Relaxed point defects in MgHgTe2 (R3m)

Each is one defect in a periodic cell, named by the atoms that it adds and removes. Nearby atoms may have rearranged, and its site needn't be the most stable one. Unless it was free, the lattice is the bulk crystal's, which may come from another functional.

One interstitial Cd atom (CdHg12Mg12Te24, charge +2), relaxed in r2SCAN+rVV10:
49
Lattice="-9.197 2.6549 -7.4349 -2.2992 -9.2923 -7.4349 -11.4962 1.3275 7.4349" pbc="T T T"
Mg -11.496 -6.602 -14.815
Hg -11.397 -4.008 -11.242
Te -13.808 -5.372 -10.25
Te -9.175 -5.289 -10.185
Cd -13.777 -2.608 -9.411
Mg -18.407 -5.293 -7.398
Mg -13.802 -5.322 -7.398
Mg -9.217 -5.318 -7.392
Mg -4.62 -5.283 -7.43
Mg -11.451 -1.268 -7.417
Mg -6.898 -1.293 -7.384
Te -16.109 -6.595 -6.58
Te -11.512 -6.631 -6.585
Te -6.901 -6.6 -6.584
Te -9.191 -2.65 -6.611
Te -18.397 -2.644 -6.596
Te -11.511 1.376 -6.601
Te -13.789 -2.614 -6.509
Hg -11.505 -6.679 -3.775
Hg -16.085 -6.622 -3.774
Hg -7.003 -6.615 -3.786
Hg -18.421 -2.612 -3.792
Hg -4.545 -2.502 -3.822
Hg -9.442 -2.437 -3.844
Hg -11.431 1.074 -3.832
Hg -16.143 1.385 -3.777
Hg -6.792 1.405 -3.804
Hg -13.804 -2.618 -3.276
Te -9.222 -7.948 -2.753
Te -16.16 -3.981 -2.791
Te -11.47 -4.025 -2.777
Te -6.974 -3.871 -2.821
Te -2.194 -3.907 -2.826
Te -13.827 0.104 -2.774
Te -18.37 -0.011 -2.748
Te -9.095 0.078 -2.739
Te -4.583 0.055 -2.74
Mg -11.491 -3.992 0.028
Mg -6.945 -3.931 0.034
Mg -13.808 0.064 0.032
Mg -9.23 0.01 0.051
Mg -4.634 0.039 0.054
Te -13.817 -5.272 0.831
Te -16.091 -1.304 0.821
Te -11.533 -1.326 0.812
Te -18.406 2.682 0.838
Te -6.921 -1.295 0.851
Hg -11.164 -1.113 3.563
Te -11.521 1.385 4.692
